Relaxed surfaces of CsSb2Ir8Hf2 (P4/mmm)

Miller indices refer to the conventional cell with roughly a = 4.0 Å, c = 16.5 Å. A slab's termination, or an adsorbate's site, needn't be the most stable one. Unless it was free, the lattice is the bulk crystal's, which may come from another functional.

A (001) slab (2 Cs, 4 Hf, 16 Ir and 4 Sb atoms), relaxed in r2SCAN:
26
Lattice="5.6118 0 0 0 5.6118 0 0 0 32.9978" pbc="T T F"
Cs 0 0 8.521
Sb 2.806 0 10.837
Sb 0 2.806 10.837
Ir 1.401 1.401 12.613
Ir 4.211 1.401 12.613
Ir 1.401 4.211 12.613
Ir 4.211 4.211 12.613
Hf 0 0 14.485
Hf 2.806 2.806 14.483
Ir 2.806 0 14.566
Ir 0 2.806 14.566
Ir 1.403 1.403 16.499
Ir 4.209 1.403 16.499
Ir 1.403 4.209 16.499
Ir 4.209 4.209 16.499
Ir 2.806 0 18.432
Ir 0 2.806 18.432
Hf 0 0 18.515
Hf 2.806 2.806 18.513
Ir 1.405 1.405 20.385
Ir 4.207 1.405 20.385
Ir 1.405 4.207 20.385
Ir 4.207 4.207 20.385
Sb 2.806 0 22.161
Sb 0 2.806 22.161
Cs 2.806 2.806 24.476

A (113) slab (5 Cs, 10 Hf, 40 Ir and 10 Sb atoms), relaxed in r2SCAN with the first 23 atoms held:
65
Lattice="5.6118 0 0 2.8059 18.6282 0 0 0 29.006" pbc="T T F"
Hf 5.612 3.076 12.34
Ir 2.806 3.154 12.379
Ir 1.403 0.775 12.747
Ir 4.209 0.775 12.747
Sb 2.806 17.186 13.196
Sb 5.612 11.195 13.307
Ir 1.403 8.977 13.756
Ir 4.209 8.977 13.756
Ir 2.806 6.598 14.124
Hf 5.612 6.676 14.163
Ir 1.403 4.242 14.503
Ir 4.209 4.242 14.503
Cs 2.806 13.556 14.503
Hf 2.806 1.808 14.843
Ir 5.612 1.886 14.882
Ir 4.209 18.136 15.25
Ir 7.015 18.136 15.25
Sb 5.612 15.918 15.699
Sb 2.806 9.927 15.81
Ir 1.403 7.709 16.259
Ir 4.209 7.709 16.259
Ir 5.612 5.33 16.627
Hf 2.806 5.408 16.666
Sb 5.612 2.737 8.11
Cs 2.806 17.555 8.349
Ir 4.345 11.323 8.804
Ir 6.879 11.323 8.804
Hf 5.612 9.046 9.201
Ir 2.806 9.113 9.182
Ir 1.463 6.779 9.598
Ir 4.149 6.779 9.598
Hf 2.806 4.331 9.916
Ir 5.612 4.595 9.872
Ir 1.394 2.058 10.238
Ir 4.218 2.058 10.238
Sb 2.806 12.44 10.633
Sb 5.612 18.494 10.647
Ir 4.243 10.23 11.233
Ir 6.98 10.23 11.233
Hf 2.806 7.94 11.694
Ir 5.612 7.857 11.654
Cs 5.612 14.861 11.674
Ir 1.421 5.481 12.016
Ir 4.191 5.481 12.016
Ir 1.385 3.004 16.99
Ir 4.227 3.004 16.99
Hf 5.612 0.545 17.312
Cs 5.612 12.252 17.332
Ir 2.806 0.628 17.352
Ir 4.243 16.883 17.773
Ir 6.98 16.883 17.773
Sb 5.612 8.619 18.359
Sb 2.806 14.672 18.373
Ir 1.412 6.427 18.768
Ir 4.2 6.427 18.768
Ir 2.806 3.89 19.134
Hf 5.612 4.153 19.09
Ir 1.343 1.706 19.408
Ir 4.269 1.706 19.408
Ir 2.806 18 19.824
Hf 5.612 18.067 19.805
Ir 4.345 15.79 20.202
Ir 6.879 15.79 20.202
Cs 2.806 9.557 20.657
Sb 2.806 5.748 20.896

A (111) slab (4 Cs, 8 Hf, 32 Ir and 8 Sb atoms), relaxed in r2SCAN with the first 20 atoms held:
52
Lattice="5.6118 0 0 2.8059 16.853 0 0 0 28.0941" pbc="T T F"
Sb 2.806 1.676 12.045
Ir 4.209 11.324 12.251
Ir 7.015 11.324 12.251
Hf 5.612 5.269 12.651
Ir 2.806 5.355 12.666
Ir 2.806 9.162 13.309
Hf 5.612 9.248 13.323
Ir 1.403 3.193 13.724
Ir 4.209 3.193 13.724
Sb 2.806 12.841 13.93
Ir 1.403 7.025 14.371
Ir 4.209 7.025 14.371
Cs 5.612 15.452 14.371
Sb 5.612 1.209 14.811
Ir 4.209 10.857 15.018
Ir 7.015 10.857 15.018
Hf 2.806 4.802 15.418
Ir 5.612 4.888 15.433
Ir 5.612 8.695 16.075
Hf 2.806 8.781 16.09
Cs 2.806 1.283 6.825
Sb 2.806 11.509 7.521
Ir 1.535 4.271 8.313
Ir 4.077 4.271 8.313
Sb 5.612 2.283 9.154
Ir 4.324 11.645 9.519
Ir 6.9 11.645 9.519
Ir 5.612 5.779 9.971
Hf 2.806 5.851 10.03
Ir 5.612 9.608 10.624
Hf 2.806 9.681 10.616
Ir 1.431 3.684 10.947
Ir 4.181 3.684 10.947
Sb 5.612 13.306 11.144
Cs 2.806 15.842 11.051
Ir 1.365 7.519 11.583
Ir 4.247 7.519 11.583
Ir 1.407 2.714 16.479
Ir 4.204 2.714 16.479
Sb 5.612 12.316 16.817
Ir 1.372 6.558 17.114
Ir 4.24 6.558 17.114
Ir 4.126 10.324 17.788
Ir 7.098 10.324 17.788
Hf 5.612 4.343 18.082
Cs 2.806 15.952 18.132
Ir 2.806 4.491 18.257
Sb 2.806 1.904 18.553
Ir 2.806 8.205 18.801
Hf 5.612 8.334 18.756
Ir 1.34 6.147 19.706
Ir 4.272 6.147 19.706

A (214) slab (7 Cs, 14 Hf, 56 Ir and 14 Sb atoms), relaxed in r2SCAN with the first 32 atoms held:
91
Lattice="8.8731 0 0 3.5492 18.0704 0 0 0 27.6851" pbc="T T F"
Sb 2.662 1.4 11.783
Ir 8.873 9.295 12.27
Hf 7.098 11.362 12.352
Ir 5.324 13.566 12.375
Hf 3.549 15.771 12.399
Ir 10.648 17.838 12.481
Sb 4.437 7.663 12.967
Ir 2.662 9.644 13.086
Ir 9.76 11.791 13.134
Cs 1.775 4.88 13.191
Ir 7.986 13.915 13.191
Ir 6.211 16.039 13.249
Ir 0.887 0.116 13.296
Sb 7.986 2.097 13.415
Ir 5.324 9.992 13.902
Hf 3.549 12.059 13.984
Ir 10.648 14.264 14.007
Hf 8.873 16.468 14.03
Ir 3.549 0.464 14.112
Sb 9.76 8.36 14.599
Ir 7.986 10.341 14.718
Cs 7.098 5.577 14.823
Ir 6.211 12.488 14.765
Ir 4.437 14.612 14.823
Ir 6.211 0.813 14.928
Ir 11.535 16.736 14.881
Sb 4.437 2.794 15.047
Ir 10.648 10.69 15.534
Hf 8.873 12.756 15.616
Ir 7.098 14.961 15.639
Ir 8.873 1.161 15.744
Hf 5.324 17.165 15.662
Cs 9.067 14.474 5.344
Ir 10.56 11.727 7.75
Ir 4.781 7.883 8.191
Ir 2.68 9.523 8.335
Ir 6.921 14.734 8.337
Sb 4.89 16.556 8.306
Ir 8.429 12.652 8.398
Cs 0.496 2.345 8.887
Sb 2.572 6.672 9.05
Ir 7.066 8.068 9.153
Hf 5.351 10.144 9.191
Ir 3.595 12.191 9.192
Hf 10.553 14.277 9.239
Ir 8.764 16.229 9.172
Ir 9.593 8.389 9.691
Ir 8.003 10.524 9.824
Ir 6.238 12.627 9.886
Ir 4.44 14.556 9.919
Sb 6.182 0.524 9.962
Ir 11.56 16.719 10.015
Ir 3.599 8.592 10.638
Cs 5.278 4.338 10.709
Hf 10.677 10.695 10.709
Ir 8.858 12.886 10.872
Hf 7.082 15.113 10.909
Ir 5.261 17.17 10.865
Sb 8.035 6.956 11.334
Ir 6.212 8.955 11.48
Ir 4.441 11.094 11.534
Ir 2.66 13.226 11.568
Ir 9.766 15.362 11.605
Ir 7.993 17.525 11.665
Sb 6.173 9.055 16.246
Ir 4.455 11.052 16.346
Ir 2.663 13.187 16.38
Ir 9.774 15.281 16.413
Ir 7.969 17.484 16.465
Ir 2.643 1.568 16.57
Sb 0.714 3.478 16.827
Ir 7.121 11.376 17.159
Hf 5.347 13.444 17.221
Hf 10.672 17.709 17.247
Ir 3.653 15.637 17.292
Ir 5.431 1.791 17.408
Sb 2.699 9.811 17.894
Ir 9.765 11.818 17.993
Ir 6.212 16.038 18.011
Ir 7.989 14.057 18.051
Ir 4.469 18.039 18.058
Ir 7.89 1.934 18.293
Cs 4.019 4.795 18.454
Ir 3.502 12.192 18.735
Hf 10.707 14.272 18.694
Hf 3.471 0.499 18.792
Ir 8.828 16.435 18.793
Ir 1.534 2.308 18.996
Cs 8.45 8.27 19.092
Sb 7.652 12.064 19.617
Sb 6.167 0.728 19.928

A (215) slab (7 Cs, 14 Hf, 56 Ir and 14 Sb atoms), relaxed in r2SCAN with the first 35 atoms held:
91
Lattice="8.8731 0 0 0 18.8383 0 0 0 27.1995" pbc="T T F"
Ir 4.437 11.896 11.574
Ir 6.211 9.752 11.713
Sb 7.986 7.768 11.766
Ir 1.775 18.699 11.965
Hf 3.549 16.632 12.062
Cs 5.324 5.015 12.23
Ir 5.324 14.434 12.23
Hf 7.098 12.236 12.398
Ir 0 10.17 12.495
Ir 4.437 0.278 12.748
Sb 2.662 2.262 12.694
Ir 6.211 16.973 12.886
Ir 7.986 14.852 13.013
Ir 0.887 12.732 13.139
Sb 4.437 8.604 13.331
Ir 2.662 10.588 13.278
Ir 7.098 0.696 13.53
Hf 0 17.468 13.628
Cs 1.775 5.851 13.796
Ir 1.775 15.27 13.796
Hf 3.549 13.072 13.963
Ir 5.324 11.006 14.061
Ir 0.887 1.114 14.313
Sb 7.986 3.098 14.26
Ir 2.662 17.809 14.452
Ir 4.437 15.688 14.578
Ir 6.211 13.567 14.705
Ir 7.986 11.424 14.843
Sb 0.887 9.44 14.897
Ir 3.549 1.532 15.096
Hf 5.324 18.304 15.193
Cs 7.098 6.687 15.361
Ir 7.098 16.106 15.361
Hf 0 13.908 15.529
Ir 1.775 11.842 15.626
Cs 5.614 16.903 6.744
Sb 6.597 7.619 7.199
Ir 4.55 8.479 8.4
Ir 8.063 14.267 8.389
Ir 1.034 12.411 8.458
Ir 2.54 10.178 8.593
Ir 8.826 16.702 8.805
Hf 1.846 14.937 9.049
Ir 3.51 12.756 9.181
Sb 0.849 0.334 9.372
Ir 7.213 8.666 9.405
Hf 5.365 10.713 9.351
Ir 2.776 17.387 9.636
Sb 2.639 7.239 9.667
Cs 0.164 4.089 9.762
Ir 6.164 13.277 9.839
Ir 4.416 15.272 9.811
Ir 0.778 9.056 9.994
Ir 7.98 11.187 9.997
Ir 5.209 17.82 10.4
Hf 7.075 15.826 10.571
Ir 0.033 13.612 10.721
Ir 3.582 9.344 10.941
Hf 1.793 11.431 10.911
Sb 6.185 1.39 11.047
Ir 7.974 18.291 11.17
Ir 0.89 16.165 11.296
Ir 2.661 14.024 11.491
Sb 4.419 3.925 15.875
Ir 6.238 2.04 15.984
Ir 8.006 18.679 15.995
Ir 0.915 16.521 16.115
Ir 2.651 14.391 16.259
Ir 4.456 12.248 16.405
Sb 6.23 10.306 16.531
Ir 0.087 2.355 16.622
Hf 1.778 0.235 16.771
Ir 3.605 16.942 16.926
Hf 5.316 14.725 17.052
Ir 7.186 12.736 17.194
Ir 2.654 2.783 17.393
Ir 4.466 0.54 17.528
Ir 6.156 17.38 17.614
Ir 7.98 15.239 17.781
Sb 0.87 4.559 17.928
Ir 0.812 13.212 17.936
Ir 7.317 3.742 18.12
Sb 2.618 11.176 18.057
Hf 7.198 1.068 18.265
Ir 4.942 2.842 18.44
Ir 8.712 17.641 18.365
Hf 1.807 15.633 18.478
Ir 3.479 13.602 18.687
Cs 4.064 6.668 18.821
Sb 6.384 3.41 20.463
Cs 6.175 16.031 20.853

A (113) slab (5 Cs, 10 Hf, 40 Ir and 10 Sb atoms), relaxed in r2SCAN with the first 23 atoms held:
65
Lattice="5.6118 0 0 2.8059 18.6282 0 0 0 28.785" pbc="T T F"
Hf 5.612 0.54 12.229
Ir 2.806 0.618 12.269
Ir 4.209 16.868 12.636
Ir 7.015 16.868 12.636
Sb 2.806 14.65 13.086
Sb 5.612 8.659 13.196
Ir 1.403 6.441 13.646
Ir 4.209 6.441 13.646
Ir 2.806 4.062 14.013
Hf 5.612 4.141 14.053
Ir 1.403 1.706 14.392
Ir 4.209 1.706 14.392
Cs 2.806 11.021 14.392
Hf 5.612 17.901 14.732
Ir 2.806 17.979 14.772
Ir 4.209 15.6 15.139
Ir 7.015 15.6 15.139
Sb 5.612 13.382 15.589
Sb 2.806 7.391 15.699
Ir 1.403 5.173 16.149
Ir 4.209 5.173 16.149
Ir 5.612 2.794 16.516
Hf 2.806 2.873 16.556
Sb 5.612 9.238 6.667
Cs 2.806 16.275 7.586
Ir 1.529 8.739 8.594
Ir 4.083 8.739 8.594
Ir 2.806 6.428 9.036
Hf 5.612 6.602 9.057
Ir 1.399 4.234 9.502
Ir 4.213 4.234 9.502
Hf 2.806 1.83 9.814
Ir 5.612 1.929 9.8
Ir 4.113 18.244 10.128
Ir 7.111 18.244 10.128
Sb 5.612 16.079 10.466
Sb 2.806 9.871 10.646
Ir 1.369 7.687 11.125
Ir 4.243 7.687 11.125
Cs 5.612 12.379 11.222
Ir 5.612 5.325 11.524
Hf 2.806 5.411 11.578
Ir 1.413 2.964 11.912
Ir 4.199 2.964 11.912
Ir 1.393 0.449 16.873
Ir 4.219 0.449 16.873
Hf 2.806 16.63 17.207
Ir 5.612 16.716 17.261
Cs 5.612 9.662 17.563
Ir 4.243 14.354 17.66
Ir 6.981 14.354 17.66
Sb 2.806 12.17 18.139
Sb 5.612 5.962 18.319
Ir 1.499 3.797 18.657
Ir 4.113 3.797 18.657
Ir 2.806 1.484 18.985
Hf 5.612 1.583 18.971
Ir 4.213 17.807 19.283
Ir 7.011 17.807 19.283
Hf 5.612 15.439 19.728
Ir 2.806 15.613 19.749
Ir 4.083 13.302 20.19
Ir 7.141 13.302 20.19
Cs 2.806 5.766 21.199
Sb 5.612 12.803 22.118

A (113) slab (7 Cs, 14 Hf, 56 Ir and 14 Sb atoms), relaxed in r2SCAN with the first 23 atoms held:
91
Lattice="5.6118 0 0 2.8059 18.6282 0 0 0 33.7912" pbc="T T F"
Hf 5.612 17.901 14.732
Ir 2.806 17.979 14.772
Ir 4.209 15.6 15.139
Ir 7.015 15.6 15.139
Sb 5.612 13.382 15.589
Sb 2.806 7.391 15.699
Ir 1.403 5.173 16.149
Ir 4.209 5.173 16.149
Ir 5.612 2.794 16.516
Hf 2.806 2.873 16.556
Ir 1.403 0.438 16.896
Ir 4.209 0.438 16.896
Cs 5.612 9.753 16.896
Hf 2.806 16.633 17.235
Ir 5.612 16.711 17.275
Ir 4.209 14.332 17.642
Ir 7.015 14.332 17.642
Sb 2.806 12.114 18.092
Sb 5.612 6.123 18.202
Ir 1.403 3.905 18.652
Ir 4.209 3.905 18.652
Ir 2.806 1.527 19.019
Hf 5.612 1.605 19.059
Sb 5.612 9.181 6.62
Cs 2.806 16.407 7.534
Ir 1.53 8.703 8.552
Ir 4.081 8.703 8.552
Ir 2.806 6.401 9.024
Hf 5.612 6.566 9.038
Ir 1.401 4.213 9.505
Ir 4.21 4.213 9.505
Hf 2.806 1.821 9.819
Ir 5.612 1.916 9.841
Ir 4.1 18.245 10.167
Ir 7.124 18.245 10.167
Sb 5.612 16.076 10.431
Sb 2.806 9.855 10.59
Ir 1.372 7.672 11.089
Ir 4.239 7.672 11.089
Cs 5.612 12.371 11.095
Ir 5.612 5.314 11.524
Hf 2.806 5.402 11.583
Ir 1.415 2.954 11.926
Ir 4.197 2.954 11.926
Ir 2.806 0.595 12.249
Hf 5.612 0.548 12.338
Ir 4.222 16.842 12.627
Ir 7.001 16.842 12.627
Sb 2.806 14.643 13.05
Sb 5.612 8.686 13.116
Ir 1.394 6.452 13.639
Ir 4.218 6.452 13.639
Ir 2.806 4.065 14.018
Hf 5.612 4.144 14.087
Cs 2.806 11.075 14.287
Ir 1.416 1.71 14.397
Ir 4.196 1.71 14.397
Ir 4.196 17.795 19.395
Ir 7.028 17.795 19.395
Cs 2.806 8.43 19.504
Hf 5.612 15.361 19.704
Ir 2.806 15.44 19.773
Ir 4.218 13.053 20.152
Ir 7.006 13.053 20.152
Sb 2.806 4.862 20.742
Sb 5.612 10.819 20.675
Ir 1.389 2.663 21.164
Ir 4.222 2.663 21.164
Hf 2.806 0.329 21.453
Ir 5.612 0.282 21.542
Ir 4.197 16.551 21.865
Ir 7.027 16.551 21.865
Hf 2.806 14.103 22.208
Ir 5.612 14.191 22.267
Cs 5.612 7.135 22.697
Ir 4.239 11.833 22.702
Ir 6.984 11.833 22.702
Sb 2.806 9.65 23.201
Sb 5.612 3.429 23.361
Ir 1.512 1.26 23.624
Ir 4.1 1.26 23.624
Ir 5.612 17.59 23.95
Hf 2.806 17.684 23.972
Ir 4.21 15.292 24.286
Ir 7.013 15.292 24.286
Hf 5.612 12.939 24.753
Ir 2.806 13.104 24.767
Ir 4.081 10.802 25.239
Ir 7.142 10.802 25.239
Cs 2.806 3.098 26.257
Sb 5.612 10.324 27.172

A (221) slab (8 Cs, 16 Hf, 64 Ir and 16 Sb atoms), relaxed in r2SCAN with the first 39 atoms held:
104
Lattice="5.6118 0 0 2.8059 33.3538 0 0 0 27.3412" pbc="T T F"
Ir 4.209 24.72 11.685
Ir 7.015 24.72 11.685
Ir 5.612 9.967 11.847
Hf 2.806 10.054 11.855
Ir 4.209 28.593 12.012
Ir 7.015 28.593 12.012
Sb 5.612 13.685 12.161
Cs 2.806 16.323 12.384
Sb 5.612 18.961 12.607
Ir 1.403 4.053 12.756
Ir 4.209 4.053 12.756
Hf 2.806 22.592 12.913
Ir 5.612 22.679 12.921
Ir 1.403 7.925 13.083
Ir 4.209 7.925 13.083
Ir 5.612 26.526 13.245
Hf 2.806 26.613 13.253
Ir 1.403 11.798 13.41
Ir 4.209 11.798 13.41
Sb 5.612 30.244 13.559
Cs 2.806 32.882 13.782
Sb 2.806 2.166 14.005
Ir 4.209 20.612 14.154
Ir 7.015 20.612 14.154
Hf 5.612 5.797 14.311
Ir 2.806 5.884 14.319
Ir 4.209 24.484 14.481
Ir 7.015 24.484 14.481
Ir 2.806 9.731 14.643
Hf 5.612 9.818 14.651
Ir 4.209 28.357 14.808
Ir 7.015 28.357 14.808
Sb 2.806 13.449 14.957
Cs 5.612 16.087 15.18
Sb 2.806 18.725 15.403
Ir 1.403 3.817 15.552
Ir 4.209 3.817 15.552
Ir 2.806 22.443 15.717
Hf 5.612 22.355 15.709
Cs 5.612 1.924 7.294
Sb 2.806 4.315 7.569
Sb 2.806 12.521 8.375
Cs 5.612 15.237 8.601
Ir 4.32 21.105 8.717
Ir 6.904 21.105 8.717
Ir 2.806 6.565 8.831
Hf 5.612 6.284 8.866
Ir 4.238 24.937 9.049
Ir 6.986 24.937 9.049
Ir 2.806 10.036 9.137
Hf 5.612 10.27 9.224
Ir 4.332 28.765 9.344
Ir 6.892 28.765 9.344
Sb 2.806 19.198 9.726
Ir 1.456 4.32 9.903
Ir 4.156 4.32 9.903
Ir 2.806 22.905 10.011
Hf 5.612 22.882 10.205
Ir 1.369 8.164 10.298
Ir 4.243 8.164 10.298
Ir 2.806 26.776 10.347
Hf 5.612 26.771 10.528
Ir 1.421 12.039 10.6
Ir 4.191 12.039 10.6
Sb 2.806 30.457 10.649
Cs 5.612 33.134 10.646
Sb 5.612 2.469 11.1
Ir 4.208 20.832 11.367
Ir 7.016 20.832 11.367
Hf 2.806 6.034 11.539
Ir 5.612 6.069 11.5
Ir 1.39 7.695 15.837
Ir 4.222 7.695 15.837
Hf 5.612 26.382 16.03
Ir 2.806 26.33 16.057
Ir 1.402 11.579 16.196
Ir 4.209 11.579 16.196
Sb 2.806 29.968 16.453
Sb 5.612 1.943 16.907
Hf 2.806 5.65 17.026
Ir 4.228 20.372 16.967
Ir 6.996 20.372 16.967
Ir 5.612 5.637 17.209
Hf 2.806 9.52 17.345
Ir 4.172 24.25 17.272
Ir 7.052 24.25 17.272
Ir 5.612 9.503 17.537
Ir 4.235 28.096 17.64
Ir 6.989 28.096 17.64
Sb 5.612 13.203 17.845
Cs 5.612 32.292 17.958
Ir 1.522 3.654 18.212
Ir 4.09 3.654 18.212
Hf 2.806 22.134 18.341
Ir 5.612 22.387 18.422
Ir 1.429 7.475 18.496
Ir 4.182 7.475 18.496
Ir 5.612 25.878 18.733
Hf 2.806 26.131 18.703
Ir 1.514 11.288 18.844
Ir 4.097 11.288 18.844
Cs 2.806 17.19 18.983
Sb 5.612 19.904 19.197
Sb 5.612 28.198 19.9

A (112) slab (8 Cs, 16 Hf, 64 Ir and 16 Sb atoms), relaxed in r2SCAN with the first 42 atoms held:
104
Lattice="11.2237 0 0 0 17.5398 0 0 0 27.0137" pbc="T T F"
Sb 0 12.338 11.813
Sb 5.612 12.338 11.813
Hf 0 4.165 12.014
Ir 2.806 4.248 12.042
Hf 5.612 4.165 12.014
Ir 8.418 4.248 12.042
Ir 1.403 10.208 12.574
Ir 4.209 10.208 12.574
Ir 7.015 10.208 12.574
Ir 9.821 10.208 12.574
Ir 1.403 1.946 12.746
Ir 4.209 1.946 12.746
Ir 7.015 1.946 12.746
Ir 9.821 1.946 12.746
Cs 2.806 14.847 12.66
Cs 8.418 14.847 12.66
Ir 2.806 7.906 13.277
Ir 8.418 7.906 13.277
Hf 0 7.988 13.305
Hf 5.612 7.988 13.305
Sb 0 17.355 13.507
Sb 5.612 17.355 13.507
Ir 1.403 5.628 13.989
Ir 4.209 5.628 13.989
Ir 7.015 5.628 13.989
Ir 9.821 5.628 13.989
Sb 2.806 11.441 14.471
Sb 8.418 11.441 14.471
Ir 0 3.35 14.701
Hf 2.806 3.267 14.673
Ir 5.612 3.35 14.701
Hf 8.418 3.267 14.673
Ir 1.403 9.31 15.233
Ir 4.209 9.31 15.233
Ir 7.015 9.31 15.233
Ir 9.821 9.31 15.233
Cs 0 13.949 15.318
Cs 5.612 13.949 15.318
Ir 1.403 1.048 15.404
Ir 4.209 1.048 15.404
Ir 7.015 1.048 15.404
Ir 9.821 1.048 15.404
Cs 5.612 11.878 6.786
Sb 0 3.194 7.9
Sb 2.758 9.668 7.917
Sb 8.466 9.668 7.917
Ir 1.361 7.489 8.819
Ir 4.26 7.479 8.818
Ir 6.964 7.479 8.818
Ir 9.863 7.489 8.819
Cs 0 16.922 8.884
Hf 2.818 5.182 9.424
Ir 5.612 5.221 9.426
Hf 8.405 5.182 9.424
Ir 0 5.303 9.355
Ir 1.34 10.903 9.905
Ir 4.23 10.913 9.92
Ir 6.994 10.913 9.92
Ir 9.883 10.903 9.905
Ir 1.417 2.883 10.079
Ir 9.806 2.883 10.079
Ir 4.283 2.985 10.076
Ir 6.941 2.985 10.076
Sb 2.885 0.807 10.746
Sb 8.339 0.807 10.746
Ir 0 8.772 10.714
Hf 2.805 8.801 10.748
Ir 5.612 8.788 10.691
Hf 8.419 8.801 10.748
Ir 1.416 6.505 11.361
Ir 4.202 6.513 11.364
Ir 7.021 6.513 11.364
Ir 9.808 6.505 11.361
Ir 0 7.047 15.945
Hf 2.812 7.066 15.883
Hf 8.412 7.066 15.883
Ir 5.612 7.025 15.961
Sb 2.785 16.452 16.21
Sb 8.439 16.452 16.21
Ir 1.418 4.727 16.634
Ir 9.806 4.727 16.634
Ir 4.199 4.681 16.658
Ir 7.025 4.681 16.658
Hf 0 2.492 17.248
Hf 5.612 2.361 17.295
Ir 2.775 2.53 17.307
Ir 8.449 2.53 17.307
Sb 0 10.411 17.266
Sb 5.612 10.404 17.266
Ir 1.5 8.303 17.89
Ir 4.124 8.283 17.894
Ir 7.099 8.283 17.894
Ir 9.724 8.303 17.89
Ir 1.278 0.281 17.951
Ir 9.946 0.281 17.951
Ir 3.97 0.328 18.068
Ir 7.253 0.328 18.068
Ir 2.804 6.093 18.448
Ir 8.419 6.093 18.448
Hf 5.612 6.144 18.466
Hf 0 6.175 18.457
Cs 2.816 10.959 19.857
Cs 8.408 10.959 19.857
Sb 5.612 0.252 19.982

A (212) slab (6 Cs, 12 Hf, 48 Ir and 12 Sb atoms), relaxed in r2SCAN with the first 29 atoms held:
78
Lattice="8.8731 0 0 1.7746 16.9926 0 0 0 26.7369" pbc="T T F"
Ir 7.986 5.808 11.549
Ir 1.775 9.794 11.605
Ir 4.437 13.78 11.661
Ir 6.211 7.906 12.008
Hf 8.873 11.952 12.051
Sb 2.662 15.701 12.158
Ir 1.775 5.993 12.417
Cs 3.549 1.483 12.473
Ir 4.437 9.979 12.473
Ir 7.098 13.965 12.529
Sb 6.211 4.257 12.788
Hf 8.873 8.006 12.894
Ir 2.662 12.052 12.937
Ir 4.437 6.178 13.284
Ir 7.098 10.164 13.34
Ir 9.76 14.15 13.396
Ir 2.662 8.276 13.744
Hf 5.324 12.323 13.787
Sb 7.986 16.072 13.893
Cs 8.873 1.853 14.208
Ir 7.098 6.364 14.152
Ir 9.76 10.35 14.208
Ir 3.549 14.336 14.264
Sb 2.662 4.628 14.523
Hf 5.324 8.376 14.63
Ir 7.986 12.423 14.673
Ir 0.887 6.549 15.02
Ir 3.549 10.535 15.076
Ir 6.211 14.521 15.132
Cs 6.229 14.945 6.427
Ir 3.268 12.469 7.969
Ir 3.76 10.055 8.095
Sb 4.901 5.046 8.166
Sb 9.887 13.781 8.175
Ir 4.236 7.552 8.621
Hf 7.04 11.285 8.764
Ir 5.279 13.214 9.093
Ir 1.843 9.026 9.172
Ir 9.759 11.369 9.417
Hf 7.016 7.242 9.546
Ir 2.824 5.488 9.769
Cs 7.489 0.716 9.933
Ir 5.468 9.428 9.875
Ir 7.964 13.45 9.951
Ir 0.869 7.051 10.123
Hf 3.572 11.527 10.417
Sb 6.189 15.362 10.394
Ir 8.116 9.546 10.584
Ir 5.311 5.638 10.708
Sb 0.925 4.029 10.83
Ir 1.79 13.595 10.772
Hf 3.535 7.669 11.202
Ir 6.257 11.691 11.204
Ir 7.969 8.647 15.487
Hf 1.784 12.7 15.454
Sb 4.444 16.416 15.749
Ir 3.618 6.71 15.855
Ir 6.212 10.733 15.915
Ir 8.903 14.71 15.961
Hf 1.805 8.744 16.223
Ir 4.392 12.765 16.374
Sb 8.033 5.189 16.484
Cs 5.031 2.697 16.716
Ir 6.182 7.027 16.796
Ir 8.913 10.925 16.768
Ir 2.677 14.803 16.891
Hf 7.172 13.034 17.238
Ir 4.455 9.1 17.265
Ir 2.59 11.024 17.644
Ir 8.944 7.417 17.741
Ir 5.201 14.783 17.69
Hf 7.142 9.318 17.961
Ir 9.865 12.971 18.024
Ir 5.207 11.333 18.354
Sb 9.486 15.542 18.362
Sb 3.847 6.831 18.467
Ir 1.982 8.661 18.755
Cs 7.477 5.84 20.327
